Relaxed structures from a DFT study of these cases:
- RuO4 adsorbed on a full inhibitor layer of butanethiol (bound by BuSH → C4H9S* + ½ H2; 5.7 per nm²) on bare Ru(0001)
- the reaction [C4H8S]H* + RuO4 → [C4H8S]ORuO2(OH)* at a full inhibitor layer of butanethiol (bound by BuSH → C4H9S* + ½ H2; 5.7 per nm²) on bare Ru(0001)
- the reaction RuO4 → RuO3* + O* at a full inhibitor layer of butanethiol (bound by BuSH → C4H9S* + ½ H2; 5.7 per nm²) on bare Ru(0001)
- the reaction RuO4 → RuO4* (between the inhibitors) at a full inhibitor layer of butanethiol (bound by BuSH → C4H9S* + ½ H2; 5.7 per nm²) on bare Ru(0001)
- RuO4 adsorbed on a full inhibitor layer of butanethiol (bound by BuSH → C4H9S* + ½ H2; 5.7 per nm²), less one molecule per cell, on bare Ru(0001)
- the reaction RuO4 → RuO3* + O* at a full inhibitor layer of butanethiol (bound by BuSH → C4H9S* + ½ H2; 5.7 per nm²), less one molecule per cell, on bare Ru(0001)

They can include metastable forms and reference structures, such as a clean host or a free molecule. Learned potentials proposed many of the starting structures, and made any amorphous part.

A slab (C36H81Ru100S9), relaxed in r2SCAN+rVV10 with the first 50 atoms held:
226
Lattice="13.485 0 0 -6.7425 11.6784 0 0 0 27.5" pbc="T T F"
Ru 0 1.557 6
Ru 2.697 1.557 6
Ru 5.394 1.557 6
Ru 8.091 1.557 6
Ru 10.788 1.557 6
Ru -1.349 3.893 6
Ru 1.348 3.893 6
Ru 4.045 3.893 6
Ru 6.742 3.893 6
Ru 9.439 3.893 6
Ru -2.697 6.229 6
Ru 0 6.229 6
Ru 2.697 6.229 6
Ru 5.394 6.229 6
Ru 8.091 6.229 6
Ru -4.046 8.564 6
Ru -1.349 8.564 6
Ru 1.348 8.564 6
Ru 4.045 8.564 6
Ru 6.742 8.564 6
Ru -5.394 10.9 6
Ru -2.697 10.9 6
Ru 0 10.9 6
Ru 2.697 10.9 6
Ru 5.394 10.9 6
Ru 1.348 0.779 8.126
Ru 4.045 0.779 8.126
Ru 6.742 0.779 8.126
Ru 9.439 0.779 8.126
Ru 12.136 0.779 8.126
Ru 0 3.114 8.126
Ru 2.697 3.114 8.126
Ru 5.394 3.114 8.126
Ru 8.091 3.114 8.126
Ru 10.788 3.114 8.126
Ru -1.349 5.45 8.126
Ru 1.348 5.45 8.126
Ru 4.045 5.45 8.126
Ru 6.742 5.45 8.126
Ru 9.439 5.45 8.126
Ru -2.697 7.786 8.126
Ru 0 7.786 8.126
Ru 2.697 7.786 8.126
Ru 5.394 7.786 8.126
Ru 8.091 7.786 8.126
Ru -4.046 10.121 8.126
Ru -1.349 10.121 8.126
Ru 1.348 10.121 8.126
Ru 4.045 10.121 8.126
Ru 6.742 10.121 8.126
Ru 10.79 1.546 10.234
Ru 2.687 1.57 10.217
Ru 5.396 1.559 10.25
Ru 8.087 1.551 10.247
Ru 4.04 3.889 10.244
Ru -2.693 6.23 10.241
Ru -0.007 6.224 10.244
Ru 5.402 6.22 10.216
Ru -4.038 8.555 10.233
Ru -1.344 8.556 10.243
Ru 4.052 8.567 10.236
Ru 6.747 8.558 10.243
Ru -5.387 10.909 10.239
Ru -2.695 10.905 10.234
Ru -0.005 1.552 10.256
Ru -1.354 3.878 10.27
Ru 1.351 3.881 10.255
Ru 6.739 3.9 10.255
Ru 9.447 3.891 10.258
Ru 2.698 6.232 10.253
Ru 8.093 6.219 10.253
Ru 1.345 8.563 10.269
Ru 0.018 10.9 10.252
Ru 2.694 10.903 10.262
Ru 5.388 10.924 10.28
Ru 1.352 0.785 12.283
Ru 4.059 0.784 12.277
Ru 6.745 0.827 12.334
Ru 9.417 0.756 12.303
Ru 2.743 3.122 12.344
Ru 5.413 3.113 12.282
Ru 8.068 3.111 12.274
Ru 10.781 3.117 12.316
Ru -0.035 3.155 12.348
Ru -1.34 5.437 12.321
Ru 4.055 5.409 12.3
Ru 6.756 5.428 12.346
Ru 9.436 5.397 12.331
Ru 1.351 5.468 12.291
Ru -2.68 7.773 12.318
Ru 0.006 7.807 12.332
Ru 2.709 7.779 12.302
Ru 5.399 7.763 12.265
Ru 8.09 7.799 12.304
Ru -4.035 10.119 12.294
Ru 4.053 10.076 12.329
Ru 6.76 10.109 12.29
Ru -1.368 10.155 12.295
Ru 1.364 10.054 12.374
Ru 12.168 0.763 12.558
S -4.033 8.579 14.022
S 5.304 0.046 14.078
S 4.364 8.578 14.146
S 0.256 0.116 14.161
S 10.549 1.299 14.185
S -0.379 4.545 14.247
S 3.119 4.5 14.22
S 8.077 5.358 14.281
S 0.468 8.914 14.34
H 6.349 7.76 15.221
H 7.135 3.336 15.296
H 2.349 7.683 15.341
H 4.805 3.202 15.416
H 8.905 3.356 15.394
H -2.472 4.866 15.4
H -3.411 11.417 15.354
H 1.466 1.686 15.494
C 8.003 3.964 15.513
H 0.796 6.855 15.5
C 5.608 8.499 15.536
H 4.583 11.101 15.485
H 2.815 11.221 15.492
C 10.485 0.104 15.627
C 4.265 0.249 15.6
H 11.582 3.208 15.577
C 4.285 4.143 15.616
C -1.595 4.254 15.62
H 5.025 4.949 15.612
C 1.297 7.824 15.588
H 6.094 9.478 15.572
C 0.543 1.137 15.693
H 4.054 1.318 15.686
H -0.276 1.854 15.75
H -1.929 8.007 15.848
C -4.011 8.527 15.875
H -3.012 6.675 16.193
H 8.513 8.096 16.164
H -3.979 9.57 16.201
H 7.047 0.012 16.444
C -2.832 7.733 16.407
H -1.621 10.306 16.692
H -5.41 11.103 16.721
H 2.674 3.36 16.801
H 4.516 7.116 16.751
C 4.952 8.119 16.844
C -1.787 11.378 16.826
C 0.639 0.251 16.917
H 6.184 1.456 16.914
C 3.458 4.122 16.89
C -0.941 4.614 16.941
C 7.93 4.61 16.89
H 7.046 5.261 16.934
H -0.642 5.667 16.919
C 10.544 0.832 16.951
H 11.468 1.418 17.01
H 9.721 1.552 17.001
H 2.927 5.079 16.97
H 8.794 5.273 17.004
C 1.112 8.432 16.97
H 1.662 9.38 17.027
C 6.282 0.387 17.133
H -0.012 4.04 17.052
H 0.055 8.688 17.117
H 4.117 8.798 17.056
H 6.409 11.465 17.112
H -2.472 11.495 17.679
H 6.776 7.464 17.774
H 7.006 2.984 17.941
C -2.599 7.935 17.909
H 2.105 1.415 17.972
H 8.752 2.952 17.981
C 7.887 3.619 18.045
H 1.033 6.548 18.007
H 2.622 7.274 17.982
C 5.945 8.14 18.002
H 4.707 2.879 18.133
H 11.274 3.335 18.124
C -1.845 4.366 18.145
H -2.733 5.002 18.064
C 1.56 7.504 18.096
H -2.205 8.94 18.085
H 6.385 9.143 18.081
H 4.528 10.829 18.091
H 2.79 11.024 18.136
C 1.103 1.009 18.157
C 4.265 3.882 18.16
H 5.106 4.584 18.191
H -1.812 7.244 18.226
C 3.733 11.58 18.159
H 0.448 1.873 18.324
C 6.715 0.192 18.578
H 9.17 6.778 18.585
H -4.583 8.515 18.586
H 7.677 0.669 18.777
C -3.836 7.74 18.776
H 0.07 10.809 18.82
H -4.949 10.947 19.249
H 5.982 0.625 19.264
H 4.891 6.74 19.279
C 5.314 7.748 19.331
C 1.128 0.124 19.396
H 2.576 3.338 19.411
C 3.414 4.04 19.414
C 7.87 4.289 19.413
C 10.602 0.661 19.474
H 11.562 1.182 19.532
C -1.14 4.629 19.469
H 2.992 5.048 19.472
H 7.065 5.025 19.486
H -0.787 5.662 19.534
C 1.311 8.1 19.475
H 9.817 1.416 19.57
H -0.265 3.981 19.581
H 8.81 4.81 19.611
H 0.247 8.303 19.627
H 4.502 8.431 19.598
H 1.845 9.047 19.596
H 6.874 11.408 19.615
H -3.582 7.781 19.838
H 6.045 7.759 20.142
H 7.724 3.557 20.211
H 1.473 0.67 20.276
H 3.994 3.867 20.322
H -1.801 4.447 20.32
H 1.641 7.429 20.271
H 3.788 11.672 20.335

A slab (C36H81O4Ru101S9), relaxed in r2SCAN+rVV10 with the first 50 atoms held:
231
Lattice="13.485 0 0 -6.7425 11.6784 0 0 0 30" pbc="T T F"
Ru 0 1.557 6
Ru 2.697 1.557 6
Ru 5.394 1.557 6
Ru 8.091 1.557 6
Ru 10.788 1.557 6
Ru -1.349 3.893 6
Ru 1.348 3.893 6
Ru 4.045 3.893 6
Ru 6.742 3.893 6
Ru 9.439 3.893 6
Ru -2.697 6.229 6
Ru 0 6.229 6
Ru 2.697 6.229 6
Ru 5.394 6.229 6
Ru 8.091 6.229 6
Ru -4.046 8.564 6
Ru -1.349 8.564 6
Ru 1.348 8.564 6
Ru 4.045 8.564 6
Ru 6.742 8.564 6
Ru -5.394 10.9 6
Ru -2.697 10.9 6
Ru 0 10.9 6
Ru 2.697 10.9 6
Ru 5.394 10.9 6
Ru 1.348 0.779 8.126
Ru 4.045 0.779 8.126
Ru 6.742 0.779 8.126
Ru 9.439 0.779 8.126
Ru 12.136 0.779 8.126
Ru 0 3.114 8.126
Ru 2.697 3.114 8.126
Ru 5.394 3.114 8.126
Ru 8.091 3.114 8.126
Ru 10.788 3.114 8.126
Ru -1.349 5.45 8.126
Ru 1.348 5.45 8.126
Ru 4.045 5.45 8.126
Ru 6.742 5.45 8.126
Ru 9.439 5.45 8.126
Ru -2.697 7.786 8.126
Ru 0 7.786 8.126
Ru 2.697 7.786 8.126
Ru 5.394 7.786 8.126
Ru 8.091 7.786 8.126
Ru -4.046 10.121 8.126
Ru -1.349 10.121 8.126
Ru 1.348 10.121 8.126
Ru 4.045 10.121 8.126
Ru 6.742 10.121 8.126
Ru 2.691 1.57 10.239
Ru 5.389 1.557 10.235
Ru 8.087 1.554 10.238
Ru 10.784 1.559 10.243
Ru 1.353 3.884 10.25
Ru 6.735 3.899 10.245
Ru -2.701 6.234 10.233
Ru -0.01 6.224 10.233
Ru 8.091 6.228 10.243
Ru -4.05 8.57 10.242
Ru -1.345 8.556 10.243
Ru 4.052 8.564 10.236
Ru -2.709 10.901 10.236
Ru 0.004 10.905 10.244
Ru 2.701 10.9 10.231
Ru 0.006 1.558 10.256
Ru -1.36 3.894 10.254
Ru 4.041 3.894 10.254
Ru 9.446 3.895 10.256
Ru 2.696 6.231 10.263
Ru 5.4 6.241 10.25
Ru 1.354 8.554 10.252
Ru 6.737 8.573 10.272
Ru -5.392 10.903 10.259
Ru 5.398 10.901 10.257
Ru 1.361 0.786 12.32
Ru 4.05 0.775 12.284
Ru 6.772 0.773 12.31
Ru 9.439 0.767 12.289
Ru 12.128 0.778 12.321
Ru -0.01 3.143 12.324
Ru 2.68 3.148 12.349
Ru 5.396 3.096 12.311
Ru 10.774 3.095 12.33
Ru 8.077 3.154 12.303
Ru -1.342 5.437 12.314
Ru 4.045 5.423 12.316
Ru 9.412 5.425 12.328
Ru 1.334 5.476 12.294
Ru 6.746 5.466 12.279
Ru -2.676 7.745 12.309
Ru 0.005 7.808 12.321
Ru 2.702 7.77 12.331
Ru 5.429 7.771 12.348
Ru 8.085 7.769 12.318
Ru -4.024 10.119 12.333
Ru -1.345 10.114 12.296
Ru 1.348 10.128 12.313
Ru 4.045 10.116 12.313
Ru 6.748 10.178 12.349
S 5.367 1.491 14.026
S -4.027 8.476 14.016
S 4.047 8.573 14.024
S 10.641 1.519 14.11
S 0.009 9.344 14.053
S -0.235 4.588 14.16
S 3.551 4.296 14.288
S 8.546 4.387 14.283
S -5.764 11.361 14.308
H 7.094 6.236 14.947
H 6.241 4.682 15.023
H 1.975 5.955 15.198
H 8.55 1.408 15.276
H 0.654 1.848 15.277
H -2.276 4.023 15.278
C 7.181 5.19 15.262
H 3.542 1.632 15.509
H 12.737 0.827 15.605
C 0.343 0.853 15.603
C 9.559 1.137 15.597
C 2.778 5.336 15.603
H 9.616 0.048 15.679
C 4.564 1.279 15.667
C -1.282 4.27 15.651
H 5.092 10.661 15.693
H 4.539 0.198 15.832
H 1.017 8.183 15.842
C -4.478 8.28 15.786
H 7.948 8.549 15.819
C 0.126 8.814 15.806
C 3.915 8.899 15.831
H 3.61 5.987 15.89
H 2.946 9.394 15.943
H 9.107 7.21 15.98
H -0.745 8.177 15.967
H -0.852 3.386 16.131
H -1.847 6.28 16.113
H 5.996 9.254 16.209
H 3.877 7.929 16.328
C 5.041 9.777 16.335
H -3.699 10.164 16.443
H 5.234 3.107 16.532
H 1.385 4.006 16.545
C -1.302 5.456 16.591
H 1.024 10.629 16.571
H 9.909 2.921 16.719
C 7.498 5.088 16.745
H -2.62 8.803 16.74
H -0.732 10.586 16.661
H 6.327 1.754 16.79
C 5.27 2.037 16.765
C 2.334 4.497 16.787
H -0.279 5.811 16.76
C -3.67 9.115 16.756
C 0.169 9.977 16.778
H 2.023 0.549 16.911
C 9.965 1.84 16.872
H 8.507 5.472 16.937
C 0.93 0.482 16.953
H 3.06 3.696 16.962
H 11.007 1.607 17.116
H 7.513 4.035 17.051
H 6.432 6.892 17.219
H -6.038 11.111 17.174
H 5.497 5.429 17.453
C 6.496 5.863 17.594
H 8.027 1.686 17.795
H 10.479 4.895 17.782
H 1.852 8.135 17.77
C 4.84 10.187 17.795
H 0.707 2.407 17.871
C -1.942 5.103 17.932
H 1.499 6.154 17.867
H 3.851 10.644 17.897
C 9.067 1.451 18.047
H 3.541 1.848 18.036
H 5.549 10.978 18.041
H -0.686 1.372 18.062
C 0.409 1.375 18.075
C 4.631 1.771 18.125
C 2.199 5.336 18.055
H 9.091 0.368 18.201
C -4.235 8.972 18.168
H -5.287 9.279 18.158
C 0.23 9.486 18.226
H -1.507 4.168 18.305
H 3.167 5.813 18.263
H 4.838 0.733 18.41
H -4.236 7.912 18.446
H -0.587 8.767 18.382
H -2.184 7.145 18.614
H 4.36 8.201 18.57
C 1.554 8.824 18.559
H 2.326 9.583 18.663
H 6.034 8.692 18.807
C 5.004 9.054 18.799
H 4.84 3.764 18.935
H -3.466 10.84 18.938
C -1.768 6.201 18.971
C 6.865 5.872 19.071
O -0.02 10.62 19.052
C 5.119 2.74 19.191
H 9.377 3.241 19.234
H 0.717 4.194 19.154
H -0.711 6.37 19.193
H 7.804 6.406 19.234
C -3.472 9.782 19.205
C 9.449 2.155 19.341
H 6.209 2.711 19.281
C 1.739 4.558 19.279
H -2.433 9.458 19.289
C 0.895 0.958 19.456
H 1.983 1.018 19.531
H 2.378 3.691 19.463
H 6.996 4.858 19.451
H 1.505 8.257 19.49
H 10.477 1.915 19.628
H 6.098 6.358 19.678
H -6.134 11.605 19.678
H 4.755 9.388 19.808
H -2.266 5.955 19.91
H 5.995 0.653 20.105
H 0.474 1.596 20.235
H 8.8 1.847 20.163
H 4.703 2.515 20.175
H 1.759 5.183 20.173
H -3.922 9.691 20.195
Ru 0.469 10.489 20.885
O 6.306 0.459 21.003
O 2.141 10.7 21.068
O -0.42 9.213 21.556

A slab (C32H72O4Ru101S8), relaxed in r2SCAN+rVV10 with the first 50 atoms held:
217
Lattice="13.485 0 0 -6.7425 11.6784 0 0 0 27.5" pbc="T T F"
Ru 0 1.557 6
Ru 2.697 1.557 6
Ru 5.394 1.557 6
Ru 8.091 1.557 6
Ru 10.788 1.557 6
Ru -1.349 3.893 6
Ru 1.348 3.893 6
Ru 4.045 3.893 6
Ru 6.742 3.893 6
Ru 9.439 3.893 6
Ru -2.697 6.229 6
Ru 0 6.229 6
Ru 2.697 6.229 6
Ru 5.394 6.229 6
Ru 8.091 6.229 6
Ru -4.046 8.564 6
Ru -1.349 8.564 6
Ru 1.348 8.564 6
Ru 4.045 8.564 6
Ru 6.742 8.564 6
Ru -5.394 10.9 6
Ru -2.697 10.9 6
Ru 0 10.9 6
Ru 2.697 10.9 6
Ru 5.394 10.9 6
Ru 1.348 0.779 8.126
Ru 4.045 0.779 8.126
Ru 6.742 0.779 8.126
Ru 9.439 0.779 8.126
Ru 12.136 0.779 8.126
Ru 0 3.114 8.126
Ru 2.697 3.114 8.126
Ru 5.394 3.114 8.126
Ru 8.091 3.114 8.126
Ru 10.788 3.114 8.126
Ru -1.349 5.45 8.126
Ru 1.348 5.45 8.126
Ru 4.045 5.45 8.126
Ru 6.742 5.45 8.126
Ru 9.439 5.45 8.126
Ru -2.697 7.786 8.126
Ru 0 7.786 8.126
Ru 2.697 7.786 8.126
Ru 5.394 7.786 8.126
Ru 8.091 7.786 8.126
Ru -4.046 10.121 8.126
Ru -1.349 10.121 8.126
Ru 1.348 10.121 8.126
Ru 4.045 10.121 8.126
Ru 6.742 10.121 8.126
Ru 0.014 1.562 10.25
Ru 5.389 1.563 10.234
Ru 8.092 1.555 10.242
Ru 10.787 1.569 10.235
Ru -1.347 3.889 10.242
Ru 6.736 3.9 10.246
Ru -2.71 6.244 10.215
Ru 0.001 6.223 10.223
Ru 5.404 6.24 10.246
Ru 8.091 6.221 10.232
Ru -4.037 8.584 10.242
Ru -1.347 8.564 10.243
Ru 1.356 8.56 10.241
Ru 4.05 8.565 10.227
Ru -5.391 10.889 10.229
Ru 0.001 10.906 10.242
Ru 2.705 10.906 10.233
Ru 2.68 1.564 10.256
Ru 1.352 3.87 10.291
Ru 4.028 3.889 10.267
Ru 9.448 3.891 10.252
Ru 2.698 6.227 10.257
Ru 6.735 8.568 10.262
Ru -2.724 10.893 10.267
Ru 5.402 10.893 10.252
Ru 4.096 0.79 12.31
Ru 6.781 0.782 12.31
Ru 9.443 0.771 12.308
Ru 12.105 0.775 12.31
Ru 5.408 3.099 12.313
Ru 10.796 3.108 12.322
Ru 8.081 3.164 12.31
Ru 4.051 5.44 12.305
Ru 9.425 5.43 12.303
Ru -1.357 5.465 12.255
Ru 1.335 5.516 12.319
Ru 6.754 5.475 12.278
Ru -2.671 7.753 12.297
Ru 0.022 7.803 12.314
Ru 2.696 7.77 12.316
Ru 5.433 7.784 12.345
Ru 8.079 7.75 12.313
Ru -1.349 10.123 12.308
Ru 1.34 10.139 12.303
Ru 4.061 10.118 12.312
Ru 6.726 10.14 12.316
Ru 1.35 0.858 12.355
Ru -4.032 10.144 12.445
Ru 0.015 3.113 12.507
Ru 2.714 3.144 12.535
O -5.477 10.974 13.584
O 1.295 2.167 13.908
S 5.418 1.526 14.044
S -4.02 8.44 14.015
S 4.024 8.563 14.01
S 0.026 9.336 14.039
S 10.763 1.514 14.05
S -0.218 4.844 14.073
S 3.722 4.41 14.34
S 8.641 4.402 14.267
H 7.403 6.379 14.983
H 2.406 6.257 15.223
H 6.485 4.901 15.315
C 7.478 5.355 15.364
H -2.01 4.26 15.492
H 9.096 0.978 15.628
C 2.663 5.261 15.591
H 7.895 9.039 15.643
C 10.178 1.06 15.747
C -1.022 4.666 15.715
H 1.755 4.668 15.666
C -4.529 8.802 15.74
C 4.913 1.53 15.81
Ru 0.965 1.592 15.761
H 3.929 2.003 15.81
C 3.906 8.797 15.831
H 5.692 9.974 15.806
H -3.865 10.834 15.804
H 10.614 0.073 15.92
H -1.742 6.674 15.877
C 0.208 9.185 15.859
O -0.163 0.378 16.048
H 1.002 8.451 16.016
H 3.168 9.591 15.961
H 4.78 0.478 16.074
H -0.183 11.266 16.053
H 3.506 7.868 16.239
H -0.734 8.761 16.212
H 1.501 10.852 16.221
H -0.432 3.92 16.259
H -4.416 7.856 16.275
H 5.917 8.302 16.315
H 5.922 3.301 16.446
C -1.089 5.993 16.437
C 5.256 9.17 16.407
C -3.796 9.933 16.424
H -0.093 6.449 16.454
H -2.733 9.691 16.546
C 0.492 10.531 16.493
H 6.884 1.843 16.649
H 10.125 3.023 16.588
C 5.868 2.249 16.74
H 9.119 5.655 16.702
C 10.545 2.043 16.836
O 1.933 2.542 16.776
C 8.076 5.319 16.763
H 11.632 2.146 16.89
C 3.375 5.254 16.932
H 4.23 5.942 16.924
H 3.777 4.252 17.103
H 8.114 4.282 17.119
H 7.255 7.203 17.388
H -5.489 10.495 17.58
C 7.328 6.181 17.771
C -4.46 10.183 17.778
H -2.558 5.319 17.863
C -1.587 5.823 17.87
H 6.297 5.822 17.861
C 5.166 9.63 17.86
H 4.478 10.48 17.907
H 1.536 4.955 17.974
H 2.077 6.627 17.981
C 0.335 10.521 18.013
H 2.993 0.52 18.072
H 8.922 1.404 18.1
C 2.423 5.589 18.076
H -2.389 7.829 18.098
C 10 1.59 18.188
C 5.376 2.137 18.183
H 4.334 2.47 18.227
H 6.138 10.028 18.16
H -4.514 9.241 18.34
H -0.67 10.165 18.266
H -0.905 5.157 18.41
H 1.369 8.644 18.398
H 0.396 11.552 18.375
H 10.455 0.633 18.461
H 5.361 1.085 18.473
H 2.384 10.077 18.528
C -1.695 7.152 18.605
H 3.762 8.124 18.575
C -3.767 11.248 18.608
H -0.723 7.65 18.653
C 1.385 9.686 18.728
C 4.73 8.55 18.84
H -2.736 10.964 18.836
H 6.157 4.002 18.949
H 5.453 7.733 18.862
H 7.268 2.643 19.124
H 9.779 3.563 19.056
C 8.005 6.205 19.134
H 9.02 6.604 19.051
C 6.215 2.935 19.167
C 10.262 2.611 19.286
H 11.333 2.802 19.392
C 3.051 5.361 19.444
H 3.292 4.303 19.576
H 8.078 5.203 19.561
H 3.976 5.93 19.56
H -2.049 7.019 19.63
H -4.284 11.41 19.556
H 7.46 6.832 19.844
H 1.234 9.689 19.809
H 4.644 8.946 19.854
H 5.87 2.789 20.193
H 9.884 2.27 20.252
H 2.375 5.653 20.251

A slab (C32H72O4Ru101S8), relaxed in r2SCAN+rVV10 with the first 50 atoms held:
217
Lattice="13.485 0 0 -6.7425 11.6784 0 0 0 27.5" pbc="T T F"
Ru 0 1.557 6
Ru 2.697 1.557 6
Ru 5.394 1.557 6
Ru 8.091 1.557 6
Ru 10.788 1.557 6
Ru -1.349 3.893 6
Ru 1.348 3.893 6
Ru 4.045 3.893 6
Ru 6.742 3.893 6
Ru 9.439 3.893 6
Ru -2.697 6.229 6
Ru 0 6.229 6
Ru 2.697 6.229 6
Ru 5.394 6.229 6
Ru 8.091 6.229 6
Ru -4.046 8.564 6
Ru -1.349 8.564 6
Ru 1.348 8.564 6
Ru 4.045 8.564 6
Ru 6.742 8.564 6
Ru -5.394 10.9 6
Ru -2.697 10.9 6
Ru 0 10.9 6
Ru 2.697 10.9 6
Ru 5.394 10.9 6
Ru 1.348 0.779 8.126
Ru 4.045 0.779 8.126
Ru 6.742 0.779 8.126
Ru 9.439 0.779 8.126
Ru 12.136 0.779 8.126
Ru 0 3.114 8.126
Ru 2.697 3.114 8.126
Ru 5.394 3.114 8.126
Ru 8.091 3.114 8.126
Ru 10.788 3.114 8.126
Ru -1.349 5.45 8.126
Ru 1.348 5.45 8.126
Ru 4.045 5.45 8.126
Ru 6.742 5.45 8.126
Ru 9.439 5.45 8.126
Ru -2.697 7.786 8.126
Ru 0 7.786 8.126
Ru 2.697 7.786 8.126
Ru 5.394 7.786 8.126
Ru 8.091 7.786 8.126
Ru -4.046 10.121 8.126
Ru -1.349 10.121 8.126
Ru 1.348 10.121 8.126
Ru 4.045 10.121 8.126
Ru 6.742 10.121 8.126
Ru 2.698 1.561 10.223
Ru 8.101 1.551 10.219
Ru 10.8 1.553 10.236
Ru -1.351 3.884 10.244
Ru 6.742 3.905 10.241
Ru 9.452 3.887 10.243
Ru -2.7 6.236 10.23
Ru -0.003 6.221 10.224
Ru 5.395 6.239 10.23
Ru 8.079 6.237 10.239
Ru -4.044 8.564 10.231
Ru -1.345 8.557 10.234
Ru 1.353 8.553 10.238
Ru 4.049 8.56 10.229
Ru 6.745 8.569 10.241
Ru 0.011 10.899 10.233
Ru 2.71 10.906 10.238
Ru 0.005 1.539 10.298
Ru 5.388 1.543 10.257
Ru 1.371 3.871 10.274
Ru 4.034 3.889 10.282
Ru 2.689 6.227 10.258
Ru -5.386 10.913 10.272
Ru -2.697 10.92 10.272
Ru 5.411 10.914 10.255
Ru 6.806 0.764 12.293
Ru 9.415 0.771 12.292
Ru 5.441 3.121 12.314
Ru 8.085 3.146 12.285
Ru 10.795 3.123 12.306
Ru -0.032 3.178 12.33
Ru -1.344 5.45 12.283
Ru 9.45 5.445 12.291
Ru 1.33 5.462 12.306
Ru 4.054 5.455 12.317
Ru 6.769 5.455 12.312
Ru -2.685 7.759 12.297
Ru 0.009 7.8 12.297
Ru 2.7 7.765 12.321
Ru 5.41 7.781 12.307
Ru 8.082 7.807 12.305
Ru -4.025 10.085 12.321
Ru -1.338 10.121 12.304
Ru 1.341 10.109 12.306
Ru 4.021 10.102 12.297
Ru 6.734 10.162 12.329
Ru 4.121 0.757 12.418
Ru 12.175 0.721 12.545
Ru 1.342 0.761 12.452
Ru 2.726 3.212 12.452
O 2.722 1.57 13.566
S -4.021 8.45 14.019
S 4.06 8.491 14.034
O 6.022 11.069 14.042
S 5.618 1.415 14.114
S 10.606 1.58 14.054
S 8.01 4.63 14.095
S -0.268 4.675 14.133
S 0.065 9.268 14.06
S 3.699 4.349 14.336
Ru 0.761 0.297 14.852
H -2.268 4.15 15.32
H 2.158 5.927 15.36
H 3.526 11.384 15.425
O -4.88 10.853 15.529
H -1.915 11.318 15.514
O 0.478 1.82 15.584
H 6.425 3.698 15.594
C 5.201 0.64 15.748
C 10.185 0.768 15.665
H 1.75 4.233 15.703
C -1.235 4.269 15.651
C 7.194 4.462 15.742
C 2.566 4.959 15.662
H 4.848 7.073 15.735
H 1.225 7.974 15.674
H 9.126 1.008 15.799
H 9.144 6.943 15.804
C -4.279 8.036 15.786
C 4.453 8.088 15.794
C 0.555 8.829 15.784
H 6.365 9.029 15.771
H 3.331 1.685 15.871
H -0.827 3.299 15.937
H 6.698 5.418 15.93
H 0.982 10.922 15.92
H 8.232 8.466 16.013
H 5.077 10.09 16.241
H 6.148 0.56 16.289
H 3.508 8.074 16.349
H -0.364 8.489 16.265
C 5.451 9.072 16.37
C 4.195 1.481 16.508
H 8.788 3.252 16.528
H -3.061 9.641 16.493
H 2.263 9.911 16.521
C 1.175 10.021 16.506
H -1.785 6.117 16.612
H -2.279 8.062 16.568
H 12.08 0.957 16.651
H 4.655 2.446 16.74
C -3.226 8.586 16.724
C 8.172 4.103 16.842
C -1.098 5.281 16.774
H -0.088 5.701 16.79
C 11.027 1.17 16.853
H 4.153 5.684 16.929
H 10.958 2.249 17.011
H 8.863 4.939 17.009
C 3.284 5.027 16.998
H 3.668 4.04 17.26
H 7.217 7.242 17.547
H -3.434 11.503 17.524
C 3.732 0.796 17.79
H 1.874 6.443 17.789
C 5.761 8.828 17.848
H 1.831 1.821 17.871
C 0.65 10.204 17.926
H -0.442 10.278 17.89
H 6.882 2.836 18.007
H 5.609 6.661 17.963
H 3.835 11.049 17.954
C 10.59 0.452 18.127
C 7.448 3.766 18.144
H -2.384 4.153 18.081
C -1.385 4.602 18.114
C 2.357 5.512 18.107
H -0.683 3.768 18.233
H 1.554 4.779 18.24
C 6.335 7.451 18.156
C -3.677 8.438 18.176
H 6.465 9.603 18.17
H -4.626 8.971 18.299
H 1.01 11.159 18.32
H 4.595 0.609 18.443
H 9.558 0.731 18.37
H 6.707 4.544 18.36
H -3.893 7.382 18.382
H 4.85 8.98 18.44
C 2.676 1.608 18.532
H 0.665 8.118 18.528
H 3.079 2.561 18.885
H 2.153 8.987 18.907
C 1.063 9.079 18.864
H -1.69 8.488 19.049
H 12.539 0.49 19.069
H 9.165 2.871 19.127
H -2.525 10.04 19.066
H 6.631 7.37 19.205
C -2.663 8.965 19.181
C 11.508 0.771 19.3
C 8.404 3.631 19.322
C -1.296 5.535 19.31
H -2.055 6.317 19.255
H 3.806 6.547 19.347
H 2.3 1.066 19.403
C 3.072 5.742 19.431
H -0.319 6.024 19.361
H 11.503 1.842 19.52
H 8.923 4.575 19.509
H 3.605 4.844 19.753
H 0.699 9.246 19.88
H 11.205 0.24 20.204
H 7.878 3.35 20.236
H -1.447 4.994 20.247
H 2.37 6.015 20.222
H -2.987 8.777 20.207
